Relaxed surfaces of Sc21As18Te6Cs (P-31m)

Miller indices refer to the conventional cell with roughly a = 6.7 Å, c = 28.6 Å. A slab's termination, or an adsorbate's site, needn't be the most stable one. Unless it was free, the lattice is the bulk crystal's, which may come from another functional.

A (0001) slab (36 As, 2 Cs, 42 Sc and 12 Te atoms), relaxed in r2SCAN+rVV10:
92
Lattice="6.7139 0 0 0 11.6289 0 0 0 45.0399" pbc="T T F"
Cs 0.019 0 8.499
Te 4.439 0 11.281
Te 1.138 1.991 11.288
Te 4.479 3.894 11.252
Te 1.115 5.814 11.255
Te 4.479 7.735 11.252
Te 1.138 9.638 11.288
Sc 0.005 0 13.059
Sc 3.369 1.959 13.083
Sc 6.704 3.897 13.083
Sc 3.352 5.814 13.07
Sc 6.704 7.731 13.083
Sc 3.369 9.67 13.083
As 2.242 0 14.647
As 5.603 1.937 14.654
As 2.235 3.881 14.663
As 5.585 5.814 14.67
As 2.235 7.748 14.663
As 5.603 9.692 14.654
Sc 4.477 0 16.228
Sc 1.122 1.936 16.231
Sc 4.475 3.874 16.236
Sc 1.117 5.814 16.239
Sc 4.475 7.755 16.236
Sc 1.122 9.693 16.231
As 0.001 0 17.806
As 3.358 1.935 17.807
As 0 3.873 17.809
As 3.357 5.814 17.809
As 0 7.755 17.809
As 3.358 9.694 17.807
Sc 2.238 0 19.379
Sc 5.595 1.937 19.379
Sc 2.238 3.875 19.38
Sc 5.595 5.814 19.38
Sc 2.238 7.754 19.38
Sc 5.595 9.692 19.379
As 4.476 3.876 20.95
As 1.119 5.814 20.949
As 4.476 7.753 20.95
As 4.476 0 20.95
As 1.119 1.938 20.95
As 1.119 9.691 20.95
Sc 0 0 22.52
Sc 3.357 1.938 22.52
Sc 0 3.876 22.52
Sc 3.357 5.814 22.519
Sc 0 7.753 22.52
Sc 3.357 9.691 22.52
As 2.238 0 24.09
As 5.595 1.939 24.09
As 2.238 3.877 24.09
As 5.595 5.814 24.09
As 2.238 7.752 24.09
As 5.595 9.69 24.09
Sc 4.475 0 25.66
Sc 1.119 1.939 25.66
Sc 4.476 3.878 25.661
Sc 1.119 5.814 25.661
Sc 4.476 7.751 25.661
Sc 1.119 9.69 25.66
As 0 0 27.23
As 3.357 1.941 27.231
As 6.713 3.879 27.233
As 3.356 5.814 27.234
As 6.713 7.75 27.233
As 3.357 9.688 27.231
Sc 2.24 0 28.801
Sc 5.596 1.941 28.804
Sc 2.235 3.878 28.809
Sc 5.594 5.814 28.812
Sc 2.235 7.751 28.809
Sc 5.596 9.688 28.804
As 4.485 0 30.369
As 1.122 1.933 30.377
As 4.468 3.877 30.386
As 1.115 5.814 30.393
As 4.468 7.752 30.386
As 1.122 9.696 30.377
Sc 0.005 0 31.969
Sc 3.367 1.917 31.957
Sc 6.702 3.856 31.957
Sc 3.352 5.814 31.981
Sc 6.702 7.773 31.957
Sc 3.367 9.712 31.957
Te 2.242 0 33.785
Te 5.592 1.92 33.788
Te 2.218 3.824 33.752
Te 5.632 5.814 33.759
Te 2.218 7.805 33.752
Te 5.592 9.708 33.788
Cs 3.338 5.814 36.541

A (2-1-16) slab (72 As, 4 Cs, 84 Sc and 24 Te atoms), relaxed in r2SCAN+rVV10 with the first 92 atoms held:
184
Lattice="11.6289 0 0 0 35.0297 0 0 0 24.7921" pbc="T T F"
Te 0 15.539 10.937
As 0 -0.002 10.988
As 3.876 -0.003 10.987
As 7.753 -0.003 10.987
Sc 1.938 1.929 10.977
Sc 5.814 1.928 10.977
Sc 9.69 1.929 10.977
As 0 3.861 10.973
As 3.88 3.865 10.967
As 7.749 3.865 10.967
Sc 1.938 5.793 10.957
Sc 5.814 5.812 10.971
Sc 9.691 5.793 10.957
Cs 0 11.724 11.023
Te 3.854 15.516 10.968
Te 7.775 15.516 10.968
Sc 1.938 25.382 11.047
Sc 5.814 25.382 11.047
Sc 9.691 25.382 11.047
As 0 27.31 11.035
As 3.876 27.31 11.035
As 7.753 27.31 11.035
Sc 1.938 29.239 11.023
Sc 5.814 29.239 11.023
Sc 9.691 29.239 11.023
As 0 31.168 11.011
As 3.876 31.168 11.011
As 7.753 31.168 11.011
Sc 1.938 33.096 10.998
Sc 5.814 33.096 10.998
Sc 9.691 33.096 10.998
Te 0 7.91 11.109
Te 3.854 7.932 11.077
Te 7.775 7.932 11.077
Sc 5.814 17.636 11.075
Sc 1.938 17.656 11.088
Sc 9.691 17.656 11.088
As 0 19.587 11.073
As 3.88 19.584 11.078
As 7.749 19.584 11.078
Sc 1.938 21.52 11.069
Sc 5.814 21.52 11.068
Sc 9.69 21.52 11.069
As 0 23.451 11.058
As 3.876 23.451 11.058
As 7.753 23.451 11.058
Sc 0 -0.002 13.724
Sc 3.876 -0.002 13.723
Sc 7.753 -0.002 13.723
As 1.935 1.934 13.714
As 5.814 1.931 13.719
As 9.694 1.934 13.714
Sc 0 3.882 13.718
Sc 3.876 3.862 13.704
Sc 7.753 3.862 13.704
Te 1.961 13.586 13.715
Te 5.814 13.608 13.683
Te 9.668 13.586 13.715
Sc 0 31.166 13.745
Sc 3.876 31.166 13.745
Sc 7.752 31.166 13.745
As 1.938 33.097 13.734
As 5.814 33.097 13.734
As 9.691 33.097 13.734
Te 1.961 6.002 13.824
Te 9.668 6.002 13.824
Cs 5.814 9.794 13.769
Sc 0 15.706 13.821
Sc 3.876 15.725 13.835
Sc 7.753 15.725 13.835
As 1.935 17.653 13.825
As 5.814 17.657 13.82
As 9.694 17.653 13.825
Sc 0 19.59 13.815
Sc 3.876 19.59 13.815
Sc 7.753 19.59 13.815
As 1.938 21.521 13.805
As 5.814 21.521 13.804
As 9.691 21.521 13.805
Sc 0 23.452 13.794
Sc 3.876 23.451 13.794
Sc 7.752 23.451 13.794
As 1.938 25.38 13.781
As 5.814 25.38 13.781
As 9.691 25.38 13.781
Sc 0 27.309 13.769
Sc 3.876 27.309 13.769
Sc 7.753 27.309 13.769
As 1.938 29.238 13.757
As 5.814 29.238 13.757
As 9.691 29.238 13.757
Te 5.814 5.979 13.856
Te 5.814 9.56 7.451
Te 1.882 9.631 7.593
Te 9.747 9.631 7.593
Te 1.937 17.702 8.106
Te 5.814 17.687 8.09
Te 9.692 17.702 8.106
As 1.939 1.859 8.171
As 5.814 1.859 8.17
As 9.689 1.859 8.171
As 1.941 5.669 8.162
As 5.814 5.683 8.179
As 9.688 5.669 8.162
Sc 3.864 7.627 8.248
Sc 7.765 7.627 8.248
As 1.939 25.431 8.237
As 5.814 25.43 8.237
As 9.69 25.431 8.237
As 1.938 29.242 8.215
As 5.814 29.242 8.214
As 9.691 29.242 8.215
As 1.938 33.065 8.192
As 5.814 33.065 8.192
As 9.691 33.065 8.192
Sc 0 3.791 8.334
Sc 3.881 3.796 8.333
Sc 7.748 3.796 8.333
Sc 0 7.595 8.27
As 1.939 21.65 8.264
As 5.814 21.644 8.264
As 9.69 21.65 8.264
Cs 5.814 13.394 8.381
Sc 0 19.761 8.419
Sc 3.873 19.758 8.424
Sc 7.756 19.758 8.424
Sc 0 23.53 8.424
Sc 3.877 23.53 8.424
Sc 7.752 23.53 8.424
Sc 0 27.336 8.4
Sc 3.876 27.336 8.4
Sc 7.753 27.336 8.4
Sc 0 31.163 8.375
Sc 3.876 31.163 8.375
Sc 7.753 31.163 8.375
Sc 0 34.997 8.352
Sc 3.876 34.996 8.352
Sc 7.753 34.996 8.352
Sc 1.942 1.76 16.368
Sc 5.814 1.757 16.373
Sc 9.687 1.76 16.368
Cs 0 8.124 16.411
Sc 1.939 21.552 16.44
Sc 5.814 21.551 16.44
Sc 9.69 21.552 16.44
Sc 1.938 25.385 16.417
Sc 5.814 25.385 16.417
Sc 9.691 25.385 16.417
Sc 1.938 29.211 16.393
Sc 5.814 29.212 16.393
Sc 9.691 29.211 16.393
Sc 1.938 33.018 16.368
Sc 5.814 33.017 16.369
Sc 9.691 33.018 16.368
Sc 1.951 13.891 16.544
Sc 5.814 13.924 16.522
Sc 9.678 13.891 16.544
Sc 1.934 17.722 16.459
Sc 5.814 17.727 16.458
Sc 9.695 17.722 16.459
As 0 34.904 16.528
As 3.875 34.898 16.528
As 7.753 34.898 16.528
As 0 15.835 16.613
As 3.873 15.849 16.63
As 7.756 15.849 16.63
As 0 19.659 16.622
As 3.875 19.659 16.621
As 7.754 19.659 16.621
As 0 23.482 16.6
As 3.876 23.483 16.6
As 7.752 23.483 16.6
As 0 27.306 16.578
As 3.876 27.306 16.577
As 7.753 27.306 16.577
As 0 31.117 16.555
As 3.876 31.117 16.555
As 7.753 31.117 16.555
Te 0 3.831 16.702
Te 3.877 3.816 16.686
Te 7.752 3.816 16.686
Te 3.933 11.887 17.199
Te 7.696 11.887 17.199
Te 0 11.958 17.341

A (2-1-13) slab (72 As, 4 Cs, 84 Sc and 24 Te atoms), relaxed in r2SCAN+rVV10 with the first 117 atoms held:
184
Lattice="11.6289 0 0 5.8144 30.3778 0 0 0 33.2208" pbc="T T F"
As 7.753 26.299 12.395
As 11.629 26.299 12.394
As 15.505 26.299 12.395
Sc 1.938 4.079 12.889
Sc 5.814 4.079 12.889
Sc 9.69 4.079 12.889
Sc 5.814 24.446 12.929
Sc 9.691 24.446 12.93
Sc 13.567 24.446 12.93
As 3.876 2.223 13.423
As 7.753 2.223 13.423
As 11.629 2.223 13.423
Cs 5.814 12.407 13.443
As 7.753 22.591 13.464
As 11.629 22.59 13.464
As 15.505 22.591 13.464
Sc 1.938 0.367 13.957
Sc 5.814 0.367 13.957
Sc 9.691 0.367 13.957
Sc 5.814 20.735 13.997
Sc 9.69 20.735 13.998
Sc 13.567 20.735 13.998
Te 1.961 8.771 14.524
Te 9.668 8.771 14.524
As 3.88 18.874 14.532
As 7.749 18.874 14.532
As 11.629 18.876 14.526
As 5.814 28.892 14.492
As 9.691 28.892 14.492
As 13.567 28.892 14.492
Te 5.814 8.758 14.561
Sc 3.876 6.68 14.989
Sc 7.753 6.68 14.989
Sc 11.629 6.702 14.997
Sc 7.753 27.039 15.027
Sc 11.629 27.039 15.027
Sc 15.505 27.039 15.027
Sc 5.814 16.998 15.057
Sc 9.691 17.021 15.065
Sc 13.567 17.021 15.065
As 1.935 4.827 15.522
As 5.814 4.825 15.528
As 9.694 4.827 15.522
Te 3.854 14.929 15.529
Te 7.775 14.929 15.529
Te 11.629 14.942 15.493
As 5.814 25.186 15.562
As 9.691 25.186 15.562
As 13.567 25.186 15.562
Sc 3.876 2.966 16.056
Sc 7.753 2.966 16.056
Sc 11.629 2.966 16.056
Sc 7.752 23.333 16.097
Sc 11.629 23.333 16.097
Sc 15.505 23.333 16.097
As 1.938 1.11 16.59
As 5.814 1.11 16.59
As 9.691 1.11 16.59
Cs 11.629 11.294 16.61
As 5.814 21.477 16.631
As 9.691 21.478 16.631
As 13.567 21.478 16.631
Sc 5.814 29.632 17.124
Sc 9.691 29.632 17.124
Sc 13.567 29.632 17.124
Sc 3.876 19.622 17.165
Sc 7.753 19.622 17.165
Sc 11.629 19.622 17.164
Te 11.629 7.646 17.728
Te 3.854 7.658 17.691
Te 7.775 7.658 17.691
As 5.814 17.763 17.693
As 9.694 17.761 17.699
As 13.563 17.761 17.699
As 7.753 27.779 17.659
As 11.629 27.779 17.659
As 15.505 27.779 17.659
Sc 1.938 5.567 18.156
Sc 5.814 5.589 18.164
Sc 9.691 5.567 18.156
Sc 3.876 15.908 18.232
Sc 7.753 15.908 18.232
Sc 11.629 15.885 18.224
Sc 5.814 25.926 18.194
Sc 9.691 25.926 18.194
Sc 13.567 25.926 18.194
As 3.88 3.714 18.689
As 7.749 3.714 18.689
As 11.629 3.712 18.695
Te 5.814 13.829 18.66
Te 9.668 13.816 18.697
Te 13.589 13.816 18.697
As 7.753 24.073 18.729
As 11.629 24.073 18.729
As 15.505 24.073 18.729
Sc 1.938 1.853 19.223
Sc 5.814 1.853 19.224
Sc 9.69 1.853 19.223
Sc 5.814 22.22 19.264
Sc 9.691 22.22 19.264
Sc 13.567 22.22 19.264
As 0 -0.003 19.757
As 3.876 -0.003 19.757
As 7.753 -0.003 19.757
Cs 5.814 10.181 19.778
As 7.753 20.365 19.798
As 11.629 20.364 19.798
As 15.505 20.365 19.798
Sc 5.814 18.509 20.331
Sc 9.69 18.509 20.332
Sc 13.567 18.509 20.332
Sc 7.752 28.519 20.291
Sc 11.629 28.519 20.291
Sc 15.505 28.519 20.291
As 5.814 26.666 20.826
As 9.691 26.667 20.826
As 13.567 26.667 20.826
Te 1.945 9.873 6.883
Te 5.814 9.89 6.892
Te 9.684 9.873 6.883
Sc 3.879 8.521 8.485
Sc 7.75 8.521 8.485
Sc 11.629 8.521 8.487
As 1.94 6.733 9.147
As 9.689 6.733 9.147
As 5.814 6.737 9.154
Sc 3.877 5.053 9.879
Sc 7.752 5.053 9.879
Sc 11.629 5.053 9.88
As 1.938 3.181 10.232
As 5.814 3.18 10.232
As 9.691 3.181 10.232
Sc 3.876 1.433 10.909
Sc 7.753 1.433 10.909
Sc 11.629 1.433 10.909
Te 3.873 9.834 11.007
Te 7.756 9.834 11.007
Te 11.629 9.827 11.003
As 7.752 29.928 11.269
As 11.629 29.927 11.269
As 15.505 29.928 11.269
Sc 1.93 7.818 11.756
Sc 5.814 7.817 11.765
Sc 9.699 7.818 11.756
Sc 5.814 28.167 11.971
Sc 9.691 28.167 11.97
Sc 13.567 28.167 11.97
As 3.876 5.934 12.386
As 7.753 5.934 12.386
As 11.629 5.934 12.391
As 11.629 16.648 20.831
As 3.88 16.651 20.836
As 7.749 16.651 20.836
Sc 7.753 24.796 21.25
Sc 11.629 24.796 21.25
Sc 15.505 24.796 21.25
Sc 5.814 14.76 21.458
Sc 9.684 14.774 21.466
Sc 13.574 14.774 21.466
As 5.814 23.039 21.953
As 9.691 23.039 21.953
As 13.567 23.039 21.953
Te 3.871 12.748 22.213
Te 7.758 12.748 22.213
Te 11.629 12.782 22.229
Sc 7.753 21.153 22.312
Sc 11.629 21.153 22.312
Sc 15.505 21.153 22.312
As 5.814 19.408 22.99
As 9.69 19.405 22.99
As 13.568 19.405 22.99
Sc 3.881 17.531 23.343
Sc 7.748 17.531 23.343
Sc 11.629 17.533 23.337
As 5.814 15.84 24.074
As 9.682 15.852 24.075
As 13.575 15.852 24.075
Cs 11.629 9.947 24.68
Sc 3.885 14.05 24.744
Sc 7.744 14.05 24.744
Sc 11.629 14.112 24.765
Te 5.814 12.596 26.235
Te 9.687 12.673 26.323
Te 13.571 12.673 26.323

A (10-10) slab (36 As, 2 Cs, 42 Sc and 12 Te atoms), relaxed in r2SCAN+rVV10 with the first 30 atoms held:
92
Lattice="6.7139 0 0 0 28.6599 0 0 0 26.1156" pbc="T T F"
Sc 0 0 12.089
As 2.238 1.571 12.089
Sc 4.476 3.142 12.089
As 0 4.715 12.089
Sc 2.238 6.289 12.089
As 4.474 7.868 12.085
Sc 0 9.439 12.089
Te 2.225 11.259 12.111
Te 4.489 17.401 12.111
Sc 0 19.221 12.089
As 2.24 20.792 12.085
Sc 4.476 22.371 12.089
As 0 23.945 12.089
Sc 2.238 25.518 12.089
As 4.476 27.089 12.089
Sc 3.357 0 14.027
As 5.595 1.571 14.027
Sc 1.119 3.142 14.027
As 3.357 4.715 14.027
Sc 5.595 6.289 14.027
As 1.117 7.868 14.03
Sc 3.357 9.439 14.027
Te 5.582 11.259 14.004
Te 1.132 17.401 14.004
Sc 3.357 19.221 14.027
As 5.597 20.792 14.03
Sc 1.119 22.371 14.027
As 3.357 23.945 14.027
Sc 5.595 25.518 14.027
As 1.119 27.089 14.027
Te 2.454 9.087 7.251
Te 4.26 19.572 7.251
As 4.94 6.733 7.652
As 1.774 21.927 7.652
As 6.604 4.826 7.978
As 0.11 23.834 7.978
As 2.176 1.64 8.098
As 4.538 27.02 8.098
Sc 6.527 8.855 8.199
Sc 0.187 19.805 8.199
Sc 0 0 8.412
Sc 4.36 3.191 8.405
Sc 2.242 6.336 8.36
Sc 4.472 22.324 8.36
Sc 2.354 25.469 8.405
Te 5.549 10.999 9.669
Te 1.165 17.661 9.669
Sc 3.357 0 10.056
As 5.564 1.589 10.116
Sc 1.086 3.123 10.136
Sc 5.628 25.537 10.136
As 1.15 27.071 10.116
As 3.282 4.702 10.192
Sc 3.243 9.39 10.2
Cs 3.357 14.33 10.177
Sc 3.471 19.27 10.2
As 3.432 23.958 10.192
Sc 5.57 6.169 10.277
As 1.042 7.781 10.25
As 5.672 20.878 10.25
Sc 1.144 22.491 10.277
Sc 2.213 6.169 15.838
Sc 4.501 22.491 15.838
As 6.639 4.702 15.923
As 4.399 7.781 15.865
Sc 6.6 9.39 15.916
Cs 0 14.33 15.938
Sc 0.114 19.27 15.916
As 2.315 20.878 15.865
As 0.075 23.958 15.923
As 2.207 1.589 15.999
Sc 4.443 3.123 15.98
Sc 2.271 25.537 15.98
As 4.507 27.071 15.999
Sc 0 0 16.059
Te 2.192 10.999 16.447
Te 4.522 17.661 16.447
Sc 3.357 0 17.703
Sc 1.003 3.191 17.71
Sc 5.711 25.469 17.71
Sc 5.599 6.336 17.756
Sc 1.115 22.324 17.756
Sc 3.17 8.855 17.917
Sc 3.544 19.805 17.917
As 5.533 1.64 18.017
As 1.181 27.02 18.017
As 3.247 4.826 18.138
As 3.467 23.834 18.138
As 1.583 6.733 18.464
As 5.131 21.927 18.464
Te 5.811 9.087 18.865
Te 0.903 19.572 18.865

A (20-21) slab (72 As, 4 Cs, 84 Sc and 24 Te atoms), relaxed in r2SCAN+rVV10 with the first 74 atoms held:
184
Lattice="6.7139 0 0 3.357 57.6139 0 0 0 29.2802" pbc="T T F"
As 5.595 0.585 12.399
As 2.24 19.904 12.407
Te 5.621 39.128 12.413
Sc 1.119 2.148 12.558
Sc 4.476 21.474 12.571
As 3.357 3.713 12.717
As 6.714 23.04 12.729
Cs 3.357 42.184 12.723
Sc 5.595 5.279 12.875
Sc 2.238 24.605 12.888
As 1.117 6.849 13.039
As 4.476 26.168 13.047
Te 7.807 45.239 13.033
Sc 3.357 8.413 13.194
Sc 6.714 27.731 13.205
Sc 3.357 47.025 13.214
Te 5.582 10.225 13.355
As 2.238 29.294 13.364
As 5.591 48.613 13.375
Sc 4.476 30.857 13.522
Sc 7.833 50.183 13.534
As 6.714 32.422 13.681
As 3.357 51.749 13.693
Sc 2.238 33.988 13.84
Sc 5.595 53.315 13.852
Te 1.132 16.337 13.975
As 4.474 35.559 13.995
As 7.833 54.877 14.011
Sc 3.357 18.144 14.181
Sc 6.714 37.122 14.158
Sc 3.357 56.44 14.169
As 2.238 0.389 14.328
As 5.597 19.708 14.343
Te 8.939 38.93 14.364
Sc 4.476 1.952 14.486
Sc 7.833 21.279 14.498
As 6.714 3.518 14.645
As 3.357 22.844 14.657
Sc 2.238 5.083 14.804
Sc 5.595 24.41 14.816
As 4.48 6.654 14.963
As 7.833 25.972 14.975
Te 4.489 45.041 14.984
Sc 6.714 8.241 15.124
Sc 3.357 27.536 15.133
Sc 6.714 46.854 15.145
Te 2.264 10.028 15.305
As 5.595 29.099 15.292
As 8.954 48.417 15.3
Sc 7.833 30.661 15.451
Sc 4.476 49.988 15.463
Cs 6.714 13.083 15.615
As 3.357 32.227 15.609
As 6.714 51.554 15.622
Sc 5.595 33.793 15.768
Sc 8.952 53.119 15.78
Te 4.45 16.139 15.925
As 7.831 35.363 15.931
As 4.476 54.682 15.939
Sc 6.714 17.925 16.107
Sc 3.357 36.927 16.086
Sc 6.714 56.245 16.097
Te 5.582 38.739 16.247
As 5.595 0.194 16.256
As 2.234 19.512 16.268
Sc 1.119 1.757 16.414
Sc 4.476 21.083 16.427
As 3.357 3.322 16.573
As 6.714 22.648 16.586
Sc 5.595 4.888 16.732
Sc 2.238 24.214 16.744
As 1.117 6.459 16.888
As 4.476 25.777 16.903
Te 7.846 44.85 16.867
Te 4.272 19.319 7.381
As 1.804 21.565 8.099
Sc 6.893 19.426 8.375
Te 7.609 47.899 8.437
As 6.828 23.401 8.636
Sc 4.492 21.882 8.848
As 4.542 26.52 9.071
As 5.13 50.182 9.083
Sc 2.361 24.942 9.221
As 2.174 29.787 9.402
Te 2.445 37.494 9.446
Sc 3.535 48.007 9.416
Te 1.175 17.132 9.568
Sc 6.718 28.114 9.551
As 6.546 33.111 9.598
As 4.954 35.163 9.591
As 3.465 52.051 9.6
Sc 7.829 50.507 9.824
Sc 4.36 31.283 9.862
As 7.893 55.217 10.036
Sc 2.228 34.55 10.132
Sc 5.708 53.632 10.182
Te 2.462 8.652 10.32
Sc 3.462 18.7 10.27
As 2.175 0.874 10.369
As 6.552 4.218 10.499
As 4.955 6.311 10.468
Sc 6.54 37.22 10.476
Sc 3.36 56.805 10.517
As 5.687 20.22 10.562
Te 4.503 45.738 10.687
Sc 4.39 2.321 10.824
Sc 7.872 21.801 10.779
As 3.44 23.266 10.856
Sc 2.26 5.606 11.048
Sc 5.636 24.839 10.952
As 7.872 26.363 11.086
Sc 3.363 27.948 11.186
Cs 2.023 13.854 11.263
Sc 6.818 47.279 11.333
Sc 6.568 8.356 11.368
As 5.575 29.533 11.402
Sc 7.816 31.063 11.578
As 9.024 48.879 11.561
Sc 4.499 50.48 11.746
Te 4.499 16.619 11.847
As 3.281 32.656 11.752
As 6.788 51.953 11.808
Sc 8.986 53.527 11.908
Sc 5.582 34.099 12.033
As 4.511 55.056 12.048
Sc 6.761 18.335 12.172
As 7.791 35.713 12.193
Sc 6.72 56.638 12.154
Sc 3.315 37.315 12.321
Sc 3.407 46.68 16.991
Sc 3.309 8.064 17.146
Sc 6.708 27.336 17.149
As 5.645 48.269 17.112
As 2.201 28.919 17.255
Cs 3.294 41.63 17.29
Sc 7.854 49.878 17.267
Te 5.609 9.734 17.428
Sc 4.44 30.445 17.393
As 6.638 32.019 17.49
Sc 2.211 33.488 17.557
As 3.439 51.319 17.555
As 4.397 35.086 17.748
Sc 5.614 52.916 17.723
Sc 3.498 17.999 17.942
As 7.856 54.443 17.9
Sc 6.584 36.694 17.962
Sc 3.353 56.029 18.117
As 2.201 -0.001 18.217
Sc 7.799 20.755 18.255
Sc 4.437 1.524 18.354
As 6.633 3.097 18.447
Sc 2.203 4.57 18.521
Sc 5.675 24.036 18.477
As 4.39 6.144 18.736
Te 8.899 38.202 18.66
As 5.097 20.064 18.839
As 3.504 22.156 18.794
Sc 3.35 27.169 18.785
Sc 6.899 46.749 18.812
As 7.89 25.491 18.931
Sc 6.623 7.682 19.029
Te 7.58 17.752 18.968
Sc 7.717 30.342 19.121
Sc 4.497 49.425 19.176
As 5.533 28.759 19.266
Sc 9.073 52.696 19.441
Sc 5.602 33.453 19.479
Te 2.194 9.231 19.691
As 3.256 31.908 19.703
As 8.487 48.799 19.704
As 6.897 50.856 19.707
Sc 6.714 55.864 19.752
Sc 3.172 35.927 19.907
Te 4.29 46.47 19.863
As 4.545 54.188 19.901
Sc 1 1.425 20.083
As 8.297 33.757 20.228
As 8.889 57.456 20.23
Sc 5.577 4.491 20.456
As 3.241 2.965 20.659
Sc 3.173 6.962 20.92
Te 5.812 36.061 20.87
As 1.552 4.804 21.197
Te 5.803 7.042 21.915
